Relaxed structures from a DFT study of CHF3 adsorbed on fluorinated α-Al2O3(0001), with 15.3 bridging F per nm²

They can include metastable forms and reference structures, such as a clean host or a free molecule. Learned potentials proposed many of the starting structures, and made any amorphous part.

The free adsorbate (1 C, 3 F and 1 H atoms), relaxed in r2SCAN+rVV10:
5
pbc="F F F"
C 0.046 -0.034 -0.028
H 0.83 -0.619 -0.512
F 0.418 1.246 0.089
F -0.21 -0.512 1.195
F -1.084 -0.08 -0.743

A slab (42 Al, 1 C, 45 F, 1 H and 42 O atoms), relaxed in r2SCAN+rVV10 with the first 28 atoms held:
131
Lattice="12.5758 0 0 -6.2879 10.891 0 0 0 23" pbc="T T F"
F 10.91 0.639 5
F 1.387 1.123 5.001
F 3.873 1.349 5.001
F 6.419 2.195 5.001
F 9.472 2.679 5
F -0.618 2.905 5
F 1.928 3.751 5
F 4.981 4.235 5
F 7.466 4.461 5
F -2.563 5.307 5
F 0.489 5.791 5
F 2.975 6.017 5
F 5.521 6.863 5
F -4.002 7.347 5
F -1.516 7.573 5
F 1.03 8.419 5.001
F 4.082 8.903 5
F 6.568 9.129 5
F -3.462 9.975 5
F -0.409 10.459 5
F 2.077 10.684 5
Al 5.391 1.038 5.824
Al 0.899 2.593 5.824
Al 8.984 4.149 5.824
Al 4.492 5.705 5.824
Al 0.001 7.261 5.824
Al -4.49 8.817 5.824
Al 3.594 10.373 5.824
Al 2.696 0.519 6.153
Al 10.78 2.075 6.152
Al 6.289 3.63 6.152
Al 1.797 5.186 6.152
Al -2.693 6.742 6.152
Al 5.39 8.299 6.152
Al 0.899 9.854 6.153
O 4.28 0.076 7.066
O 6.779 0.556 7.066
O 9.605 0.924 7.066
O -0.212 1.632 7.066
O 2.287 2.112 7.066
O 5.114 2.48 7.066
O 7.873 3.188 7.066
O 10.371 3.668 7.066
O 0.622 4.036 7.066
O 3.382 4.744 7.066
O 5.88 5.224 7.066
O 8.707 5.592 7.065
O -1.11 6.3 7.066
O 1.388 6.779 7.066
O 4.215 7.147 7.066
O 6.975 7.856 7.065
O -3.103 8.335 7.066
O -0.277 8.703 7.066
O 2.483 9.412 7.066
O 4.982 9.892 7.066
O -4.768 10.259 7.066
Al 0.001 0 7.882
Al 8.086 1.556 7.882
Al 3.594 3.112 7.882
Al -0.897 4.668 7.882
Al 7.187 6.224 7.877
Al 2.695 7.78 7.881
Al -1.796 9.336 7.881
Al 5.391 1.038 8.425
Al 0.899 2.594 8.426
Al 8.984 4.148 8.425
Al 4.491 5.705 8.426
Al 0.001 7.261 8.426
Al -4.49 8.817 8.424
Al 3.594 10.373 8.425
O 8.362 0.113 9.241
O 11.189 0.482 9.242
O 1.112 0.961 9.241
O 3.871 1.67 9.239
O 6.698 2.038 9.241
O 9.197 2.517 9.242
O -0.622 3.225 9.242
O 2.206 3.595 9.242
O 4.706 4.073 9.242
O 7.463 4.78 9.241
O -2.287 5.15 9.242
O 0.213 5.629 9.242
O 2.972 6.336 9.242
O 5.8 6.707 9.242
O 8.299 7.185 9.242
O -1.52 7.892 9.244
O 1.308 8.262 9.242
O 3.807 8.741 9.241
O 6.565 9.447 9.241
O -3.182 9.817 9.239
O -0.683 10.296 9.24
Al 2.699 0.52 10.158
Al 10.781 2.075 10.165
Al 6.287 3.628 10.163
Al 1.797 5.186 10.164
Al -2.694 6.742 10.16
Al 5.388 8.3 10.158
Al 0.9 9.854 10.163
Al 0 0.001 10.478
Al 8.086 1.556 10.478
Al 3.592 3.111 10.478
Al -0.898 4.668 10.478
Al 7.186 6.219 10.47
Al 2.696 7.779 10.477
Al -1.793 9.339 10.476
F 7.056 0.401 11.309
F 9.601 1.242 11.31
F -0.483 1.469 11.31
F 2.562 1.954 11.306
F 5.108 2.797 11.309
F 7.6 3.026 11.309
F -1.927 3.514 11.31
F 0.617 4.355 11.31
F 3.108 4.58 11.31
F 6.158 5.069 11.31
F 8.698 5.918 11.314
F -1.387 6.138 11.31
F 1.667 6.625 11.31
F 4.213 7.465 11.308
F 6.705 7.69 11.313
F -2.829 8.186 11.314
F -0.28 9.021 11.31
F 2.211 9.248 11.309
F 5.263 9.732 11.309
F -4.766 10.565 11.299
F -2.277 10.81 11.301
H -4.61 8.62 13.182
F -3.511 10.124 13.914
C -4.595 9.341 13.998
F -5.683 10.124 13.954
F -4.574 8.722 15.183

A slab (42 Al, 1 C, 45 F, 1 H and 42 O atoms), relaxed in r2SCAN+rVV10 with the first 28 atoms held:
131
Lattice="12.5758 0 0 -6.2879 10.891 0 0 0 23" pbc="T T F"
F 10.91 0.639 5
F 1.387 1.123 5.001
F 3.873 1.349 5.001
F 6.419 2.195 5.001
F 9.472 2.679 5
F -0.618 2.905 5
F 1.928 3.751 5
F 4.981 4.235 5
F 7.466 4.461 5
F -2.563 5.307 5
F 0.489 5.791 5
F 2.975 6.017 5
F 5.521 6.863 5
F -4.002 7.347 5
F -1.516 7.573 5
F 1.03 8.419 5.001
F 4.082 8.903 5
F 6.568 9.129 5
F -3.462 9.975 5
F -0.409 10.459 5
F 2.077 10.684 5
Al 5.391 1.038 5.824
Al 0.899 2.593 5.824
Al 8.984 4.149 5.824
Al 4.492 5.705 5.824
Al 0.001 7.261 5.824
Al -4.49 8.817 5.824
Al 3.594 10.373 5.824
Al 2.696 0.519 6.153
Al 10.78 2.075 6.152
Al 6.288 3.631 6.153
Al 1.797 5.186 6.152
Al -2.694 6.743 6.152
Al 5.391 8.298 6.152
Al 0.899 9.854 6.153
O 4.28 0.076 7.066
O 6.778 0.556 7.066
O 9.605 0.924 7.066
O -0.212 1.632 7.066
O 2.287 2.112 7.066
O 5.114 2.48 7.066
O 7.873 3.188 7.065
O 10.371 3.667 7.066
O 0.622 4.035 7.066
O 3.381 4.744 7.065
O 5.88 5.224 7.066
O 8.707 5.591 7.065
O -1.11 6.3 7.065
O 1.389 6.78 7.065
O 4.215 7.148 7.066
O 6.975 7.856 7.066
O -3.103 8.336 7.066
O -0.276 8.704 7.065
O 2.484 9.412 7.066
O 4.982 9.892 7.066
O -4.768 10.259 7.066
Al 0.001 0 7.882
Al 8.086 1.556 7.878
Al 3.593 3.112 7.881
Al -0.898 4.668 7.88
Al 7.187 6.224 7.881
Al 2.696 7.779 7.882
Al -1.796 9.335 7.882
Al 5.39 1.037 8.426
Al 0.899 2.594 8.426
Al 8.984 4.15 8.424
Al 4.492 5.706 8.425
Al 0.002 7.261 8.425
Al -4.491 8.817 8.426
Al 3.594 10.371 8.425
O 8.362 0.112 9.241
O 11.187 0.483 9.242
O 1.112 0.962 9.242
O 3.87 1.669 9.242
O 6.698 2.039 9.242
O 9.197 2.518 9.242
O -0.622 3.225 9.244
O 2.206 3.594 9.241
O 4.705 4.073 9.24
O 7.463 4.779 9.24
O -2.284 5.149 9.239
O 0.216 5.628 9.239
O 2.972 6.336 9.241
O 5.799 6.705 9.242
O 8.299 7.184 9.241
O -1.519 7.893 9.239
O 1.308 8.262 9.241
O 3.808 8.74 9.242
O 6.565 9.448 9.242
O -3.184 9.818 9.242
O -0.684 10.297 9.242
Al 2.695 0.519 10.164
Al 10.78 2.075 10.159
Al 6.286 3.632 10.158
Al 1.799 5.187 10.163
Al -2.691 6.744 10.158
Al 5.391 8.298 10.164
Al 0.898 9.852 10.163
Al 0 0.001 10.478
Al 8.084 1.552 10.47
Al 3.594 3.111 10.477
Al -0.895 4.671 10.476
Al 7.186 6.225 10.478
Al 2.696 7.779 10.477
Al -1.797 9.335 10.478
F 7.056 0.402 11.31
F 9.597 1.25 11.314
F -0.488 1.471 11.31
F 2.565 1.957 11.31
F 5.112 2.797 11.307
F 7.604 3.023 11.314
F -1.931 3.518 11.313
F 0.618 4.353 11.309
F 3.11 4.581 11.309
F 6.161 5.065 11.309
F 8.708 5.897 11.298
F -1.378 6.142 11.301
F 1.666 6.624 11.309
F 4.211 7.465 11.31
F 6.704 7.693 11.31
F -2.828 8.178 11.306
F -0.282 9.021 11.309
F 2.21 9.249 11.309
F 5.259 9.737 11.31
F -4.773 10.579 11.31
F -2.282 10.804 11.31
H 8.87 3.959 13.195
F -2.619 5.472 13.93
F 7.784 5.466 13.949
C 8.875 4.686 14.007
F 8.885 4.073 15.196

A slab (42 Al, 1 C, 45 F, 1 H and 42 O atoms), relaxed in r2SCAN+rVV10 with the first 28 atoms held:
131
Lattice="12.5758 0 0 -6.2879 10.891 0 0 0 23" pbc="T T F"
F 10.91 0.639 5
F 1.387 1.123 5.001
F 3.873 1.349 5.001
F 6.419 2.195 5.001
F 9.472 2.679 5
F -0.618 2.905 5
F 1.928 3.751 5
F 4.981 4.235 5
F 7.466 4.461 5
F -2.563 5.307 5
F 0.489 5.791 5
F 2.975 6.017 5
F 5.521 6.863 5
F -4.002 7.347 5
F -1.516 7.573 5
F 1.03 8.419 5.001
F 4.082 8.903 5
F 6.568 9.129 5
F -3.462 9.975 5
F -0.409 10.459 5
F 2.077 10.684 5
Al 5.391 1.038 5.824
Al 0.899 2.593 5.824
Al 8.984 4.149 5.824
Al 4.492 5.705 5.824
Al 0.001 7.261 5.824
Al -4.49 8.817 5.824
Al 3.594 10.373 5.824
Al 2.696 0.518 6.153
Al 10.78 2.075 6.152
Al 6.289 3.631 6.152
Al 1.797 5.187 6.152
Al -2.694 6.742 6.152
Al 5.39 8.298 6.152
Al 0.899 9.854 6.152
O 4.28 0.076 7.066
O 6.778 0.556 7.066
O 9.605 0.924 7.066
O -0.211 1.632 7.066
O 2.287 2.112 7.066
O 5.113 2.48 7.066
O 7.873 3.188 7.066
O 10.371 3.668 7.066
O 0.622 4.035 7.066
O 3.381 4.744 7.066
O 5.88 5.224 7.066
O 8.707 5.592 7.065
O -1.11 6.3 7.065
O 1.389 6.779 7.065
O 4.215 7.147 7.066
O 6.975 7.856 7.066
O -3.103 8.336 7.066
O -0.276 8.703 7.065
O 2.484 9.412 7.066
O 4.982 9.891 7.066
O -4.767 10.259 7.067
Al 0.001 0 7.882
Al 8.086 1.556 7.882
Al 3.594 3.112 7.878
Al -0.898 4.668 7.882
Al 7.187 6.224 7.881
Al 2.695 7.78 7.882
Al -1.795 9.335 7.881
Al 5.391 1.037 8.424
Al 0.898 2.594 8.425
Al 8.984 4.149 8.425
Al 4.492 5.706 8.426
Al 0 7.26 8.425
Al -4.49 8.817 8.426
Al 3.594 10.373 8.426
O 8.361 0.114 9.241
O 11.189 0.483 9.242
O 1.114 0.963 9.243
O 3.871 1.669 9.242
O 6.696 2.039 9.241
O 9.197 2.517 9.242
O -0.621 3.224 9.242
O 2.205 3.594 9.242
O 4.706 4.072 9.242
O 7.464 4.781 9.24
O -2.286 5.15 9.241
O 0.214 5.629 9.241
O 2.972 6.336 9.242
O 5.799 6.706 9.242
O 8.299 7.185 9.241
O -1.521 7.891 9.24
O 1.308 8.261 9.239
O 3.808 8.741 9.242
O 6.566 9.449 9.242
O -3.183 9.818 9.244
O -0.685 10.296 9.239
Al 2.696 0.519 10.16
Al 10.78 2.074 10.165
Al 6.291 3.632 10.158
Al 1.796 5.189 10.164
Al -2.694 6.741 10.163
Al 5.391 8.299 10.164
Al 0.899 9.851 10.159
Al 0.001 0 10.478
Al 8.086 1.557 10.479
Al 3.591 3.115 10.47
Al -0.898 4.667 10.478
Al 7.187 6.224 10.477
Al 2.696 7.781 10.478
Al -1.794 9.332 10.476
F 7.043 0.403 11.299
F 9.599 1.241 11.31
F -0.484 1.469 11.311
F 2.574 1.956 11.315
F 5.105 2.796 11.314
F 7.595 3.025 11.309
F -1.927 3.512 11.31
F 0.618 4.354 11.31
F 3.109 4.58 11.31
F 6.156 5.067 11.308
F 8.701 5.909 11.309
F -1.383 6.137 11.309
F 1.666 6.626 11.31
F 4.21 7.466 11.31
F 6.701 7.692 11.31
F -2.826 8.181 11.31
F -0.279 9.016 11.303
F 2.209 9.252 11.307
F 5.261 9.736 11.311
F -4.769 10.58 11.311
F -2.275 10.805 11.314
H 5.276 1.243 13.194
F 7.125 1.45 13.937
F -0.228 10.447 13.934
C 5.91 0.885 14.005
F 5.378 1.185 15.195

A slab (42 Al, 1 C, 45 F, 1 H and 42 O atoms), relaxed in r2SCAN+rVV10 with the first 28 atoms held:
131
Lattice="12.5758 0 0 -6.2879 10.891 0 0 0 23" pbc="T T F"
F 10.91 0.639 5
F 1.387 1.123 5.001
F 3.873 1.349 5.001
F 6.419 2.195 5.001
F 9.472 2.679 5
F -0.618 2.905 5
F 1.928 3.751 5
F 4.981 4.235 5
F 7.466 4.461 5
F -2.563 5.307 5
F 0.489 5.791 5
F 2.975 6.017 5
F 5.521 6.863 5
F -4.002 7.347 5
F -1.516 7.573 5
F 1.03 8.419 5.001
F 4.082 8.903 5
F 6.568 9.129 5
F -3.462 9.975 5
F -0.409 10.459 5
F 2.077 10.684 5
Al 5.391 1.038 5.824
Al 0.899 2.593 5.824
Al 8.984 4.149 5.824
Al 4.492 5.705 5.824
Al 0.001 7.261 5.824
Al -4.49 8.817 5.824
Al 3.594 10.373 5.824
Al 2.696 0.519 6.153
Al 10.78 2.074 6.152
Al 6.289 3.631 6.153
Al 1.798 5.186 6.152
Al -2.694 6.743 6.152
Al 5.391 8.298 6.152
Al 0.899 9.854 6.153
O 4.28 0.076 7.066
O 6.779 0.556 7.066
O 9.605 0.925 7.066
O -0.212 1.632 7.066
O 2.287 2.112 7.066
O 5.114 2.48 7.066
O 7.873 3.188 7.066
O 10.371 3.668 7.065
O 0.622 4.036 7.065
O 3.381 4.744 7.066
O 5.88 5.224 7.066
O 8.707 5.591 7.066
O -1.11 6.3 7.066
O 1.388 6.779 7.066
O 4.215 7.148 7.065
O 6.975 7.856 7.065
O -3.103 8.335 7.065
O -0.276 8.703 7.066
O 2.483 9.412 7.066
O 4.982 9.892 7.066
O -4.767 10.259 7.066
Al 0.001 0 7.881
Al 8.085 1.556 7.881
Al 3.595 3.112 7.883
Al -0.897 4.668 7.877
Al 7.186 6.224 7.881
Al 2.696 7.78 7.881
Al -1.796 9.336 7.882
Al 5.391 1.038 8.426
Al 0.9 2.593 8.425
Al 8.982 4.15 8.425
Al 4.492 5.705 8.425
Al 0.001 7.262 8.425
Al -4.491 8.817 8.425
Al 3.594 10.372 8.426
O 8.363 0.114 9.242
O 11.189 0.483 9.243
O 1.111 0.961 9.24
O 3.87 1.669 9.241
O 6.698 2.039 9.242
O 9.198 2.519 9.242
O -0.621 3.225 9.241
O 2.204 3.595 9.242
O 4.705 4.073 9.242
O 7.463 4.78 9.241
O -2.286 5.15 9.242
O 0.215 5.628 9.241
O 2.972 6.337 9.241
O 5.799 6.706 9.241
O 8.299 7.184 9.241
O -1.519 7.891 9.242
O 1.308 8.262 9.242
O 3.807 8.741 9.242
O 6.564 9.447 9.24
O -3.182 9.817 9.24
O -0.683 10.296 9.241
Al 2.696 0.517 10.161
Al 10.779 2.074 10.156
Al 6.288 3.631 10.164
Al 1.8 5.187 10.161
Al -2.695 6.744 10.163
Al 5.39 8.298 10.163
Al 0.899 9.854 10.163
Al 8.085 1.557 10.477
Al 3.593 3.112 10.48
Al -0.899 4.672 10.468
Al 7.186 6.224 10.477
Al 2.695 7.779 10.477
Al -1.795 9.336 10.478
Al -6.284 10.888 10.477
F 7.058 0.401 11.311
F 9.603 1.247 11.31
F -0.482 1.471 11.311
F 2.557 1.956 11.302
F 5.109 2.797 11.31
F 7.601 3.025 11.31
F -1.915 3.512 11.317
F 0.612 4.352 11.313
F 3.107 4.583 11.307
F 6.158 5.069 11.31
F 8.702 5.91 11.309
F -1.383 6.135 11.31
F 1.664 6.623 11.308
F 4.21 7.465 11.31
F 6.701 7.693 11.309
F -2.825 8.181 11.31
F -0.28 9.022 11.31
F 2.21 9.248 11.31
F 5.259 9.737 11.31
F -4.769 10.57 11.303
F -2.28 10.806 11.308
H 0.123 2.872 13.355
F 1.182 1.237 13.818
F 2.032 3.236 13.841
C 0.908 2.532 14.031
F 0.534 2.676 15.307
